Relaxed surfaces of Sm4IrTl (F-43m)

Miller indices refer to the conventional cell with roughly a = 14.0 Å. A slab's termination, or an adsorbate's site, needn't be the most stable one. Unless it was free, the lattice is the bulk crystal's, which may come from another functional.

A (111) slab (4 Ir, 16 Sm and 4 Tl atoms), relaxed in RPBE with the first 7 atoms held:
24
Lattice="9.9976 0 0 -4.9988 8.6582 0 0 0 21.9012" pbc="T T F"
Sm 0 0 10.926
Sm 3.087 1.782 11.05
Sm 6.91 1.782 11.05
Sm 4.999 5.093 11.05
Sm 0 3.581 12.119
Sm -1.897 6.868 12.119
Sm 1.897 6.868 12.119
Sm 1.902 1.098 7.819
Sm 8.096 1.098 7.819
Sm 4.999 6.462 7.819
Tl 4.999 2.886 8.4
Sm -1.941 4.651 9.081
Sm 1.941 4.651 9.081
Sm 0 8.014 9.081
Ir 0 2.482 9.431
Ir -2.85 7.417 9.431
Ir 2.85 7.417 9.431
Ir 0 5.772 13.929
Tl 1.776 1.026 14.021
Tl 8.221 1.026 14.021
Tl 4.999 6.607 14.021
Sm 4.999 0.127 14.3
Sm 2.609 4.266 14.3
Sm 7.389 4.266 14.3

A (111) slab (4 Ir, 16 Sm and 4 Tl atoms), relaxed in RPBE with the first 11 atoms held:
24
Lattice="9.9976 0 0 -4.9988 8.6582 0 0 0 21.9012" pbc="T T F"
Sm 1.902 1.098 6.569
Sm 8.096 1.098 6.569
Sm 4.999 6.462 6.569
Tl 4.999 2.886 7.15
Sm -1.941 4.651 7.831
Sm 1.941 4.651 7.831
Sm 0 8.014 7.831
Ir 0 2.482 8.181
Ir -2.85 7.417 8.181
Ir 2.85 7.417 8.181
Sm 0 0 9.676
Sm 3.127 1.806 9.984
Sm 6.87 1.806 9.984
Sm 4.999 5.047 9.984
Sm 0 3.57 10.806
Sm -1.907 6.873 10.806
Sm 1.907 6.873 10.806
Ir 0 5.772 12.64
Tl 1.724 0.995 12.842
Tl 8.274 0.995 12.842
Tl 4.999 6.667 12.842
Sm 4.999 0.056 13.077
Sm 2.548 4.301 13.077
Sm 7.45 4.301 13.077

A (111) slab with H added as an adsorbate (1 H, 4 Ir, 16 Sm and 4 Tl atoms), relaxed in RPBE with the first 14 atoms held:
25
Lattice="9.9976 0 0 -4.9988 8.6582 0 0 0 21.9012" pbc="T T F"
Sm 4.999 0.127 6.351
Sm 2.609 4.266 6.351
Sm 7.389 4.266 6.351
Tl 1.776 1.026 6.631
Tl 8.221 1.026 6.631
Tl 4.999 6.607 6.631
Ir 0 5.772 6.722
Sm 0 3.581 8.532
Sm -1.897 6.868 8.532
Sm 1.897 6.868 8.532
Sm 3.087 1.782 9.601
Sm 6.91 1.782 9.601
Sm 4.999 5.093 9.601
Sm 0 0 9.725
Ir 0 2.485 11.23
Ir -2.846 7.416 11.23
Ir 2.847 7.416 11.23
Sm -1.954 4.644 11.577
Sm 1.955 4.644 11.577
Sm 0 8.029 11.577
Tl 4.999 2.886 12.197
Sm 1.833 1.058 12.859
Sm 8.166 1.058 12.859
Sm 4.999 6.543 12.859
H 0 0 14.05

A (111) slab with H added as an adsorbate (1 H, 4 Ir, 16 Sm and 4 Tl atoms), relaxed in RPBE with the first 14 atoms held:
25
Lattice="9.9976 0 0 -4.9988 8.6582 0 0 0 21.9012" pbc="T T F"
Sm 4.999 0.127 6.351
Sm 2.609 4.266 6.351
Sm 7.389 4.266 6.351
Tl 1.776 1.026 6.631
Tl 8.221 1.026 6.631
Tl 4.999 6.607 6.631
Ir 0 5.772 6.722
Sm 0 3.581 8.532
Sm -1.897 6.868 8.532
Sm 1.897 6.868 8.532
Sm 3.087 1.782 9.601
Sm 6.91 1.782 9.601
Sm 4.999 5.093 9.601
Sm 0 0 9.725
Ir 0 2.462 11.192
Ir -2.867 7.427 11.192
Ir 2.867 7.427 11.192
Sm -1.825 4.719 11.665
Sm 1.825 4.719 11.665
Sm 0 7.879 11.665
Tl 4.999 2.886 12.203
H 0 5.772 12.618
Sm 1.91 1.103 12.812
Sm 8.088 1.103 12.812
Sm 4.999 6.453 12.812

A (111) slab with OH added as an adsorbate (1 H, 4 Ir, 1 O, 16 Sm and 4 Tl atoms), relaxed in RPBE with the first 14 atoms held:
26
Lattice="9.9976 0 0 -4.9988 8.6582 0 0 0 21.9012" pbc="T T F"
Sm 4.999 0.127 6.351
Sm 2.609 4.266 6.351
Sm 7.389 4.266 6.351
Tl 1.776 1.026 6.631
Tl 8.221 1.026 6.631
Tl 4.999 6.607 6.631
Ir 0 5.772 6.722
Sm 0 3.581 8.532
Sm -1.897 6.868 8.532
Sm 1.897 6.868 8.532
Sm 3.087 1.782 9.601
Sm 6.91 1.782 9.601
Sm 4.999 5.093 9.601
Sm 0 0 9.725
Ir -0.001 2.484 11.22
Ir -2.848 7.416 11.221
Ir 2.847 7.415 11.221
Sm -1.947 4.648 11.592
Sm 1.946 4.648 11.592
Sm 0 8.02 11.592
Tl 4.998 2.886 12.228
Sm 1.85 1.068 12.865
Sm 8.146 1.068 12.865
Sm 4.998 6.52 12.864
O 4.998 8.657 14.166
H -4.999 8.657 15.141

A (111) slab with OH added as an adsorbate (1 H, 4 Ir, 1 O, 16 Sm and 4 Tl atoms), relaxed in RPBE with the first 11 atoms held:
26
Lattice="9.9976 0 0 -4.9988 8.6582 0 0 0 21.9012" pbc="T T F"
Sm 1.902 1.098 6.569
Sm 8.096 1.098 6.569
Sm 4.999 6.462 6.569
Tl 4.999 2.886 7.15
Sm -1.941 4.651 7.831
Sm 1.941 4.651 7.831
Sm 0 8.014 7.831
Ir 0 2.482 8.181
Ir -2.85 7.417 8.181
Ir 2.85 7.417 8.181
Sm 0 0 9.676
Sm 3.119 1.8 9.871
Sm 6.879 1.8 9.871
Sm 4.999 5.057 9.871
Sm -0.001 3.611 10.9
Sm -1.87 6.852 10.902
Sm 1.87 6.853 10.901
Ir 0.001 5.767 12.658
Tl 1.655 0.957 12.778
Tl 8.341 0.954 12.781
Tl 5 6.746 12.779
Sm 4.999 0.645 12.919
Sm 3.048 4.012 12.918
Sm 6.946 4.01 12.917
O 4.999 2.887 13.97
H 4.999 2.887 14.946

A (111) slab with N added as an adsorbate (4 Ir, 1 N, 16 Sm and 4 Tl atoms), relaxed in RPBE with the first 14 atoms held:
25
Lattice="9.9976 0 0 -4.9988 8.6582 0 0 0 21.9012" pbc="T T F"
Sm 4.999 0.127 6.351
Sm 2.609 4.266 6.351
Sm 7.389 4.266 6.351
Tl 1.776 1.026 6.631
Tl 8.221 1.026 6.631
Tl 4.999 6.607 6.631
Ir 0 5.772 6.722
Sm 0 3.581 8.532
Sm -1.897 6.868 8.532
Sm 1.897 6.868 8.532
Sm 3.087 1.782 9.601
Sm 6.91 1.782 9.601
Sm 4.999 5.093 9.601
Sm 0 0 9.725
Ir -0.002 2.537 11.152
Ir -2.803 7.391 11.152
Ir 2.801 7.392 11.151
Sm -1.95 4.647 11.582
Sm 1.948 4.647 11.581
Sm -0.001 8.023 11.581
Tl 4.998 2.888 12.179
Sm 1.747 1.01 12.987
Sm 8.248 1.01 12.987
Sm 4.998 6.639 12.986
N 9.996 0 13.881

A (111) slab with N added as an adsorbate (4 Ir, 1 N, 16 Sm and 4 Tl atoms), relaxed in RPBE with the first 11 atoms held:
25
Lattice="9.9976 0 0 -4.9988 8.6582 0 0 0 21.9012" pbc="T T F"
Sm 1.902 1.098 6.569
Sm 8.096 1.098 6.569
Sm 4.999 6.462 6.569
Tl 4.999 2.886 7.15
Sm -1.941 4.651 7.831
Sm 1.941 4.651 7.831
Sm 0 8.014 7.831
Ir 0 2.482 8.181
Ir -2.85 7.417 8.181
Ir 2.85 7.417 8.181
Sm 0 0 9.676
Sm 3.172 1.831 9.864
Sm 6.826 1.831 9.864
Sm 4.999 4.996 9.864
Sm 0 3.613 10.91
Sm -1.87 6.852 10.91
Sm 1.87 6.852 10.91
N 4.999 2.886 11.558
Ir 0 5.772 12.624
Sm 4.999 0.793 12.767
Tl 1.653 0.954 12.817
Tl 8.344 0.954 12.817
Sm 3.186 3.932 12.767
Sm 6.811 3.932 12.767
Tl 4.999 6.749 12.817
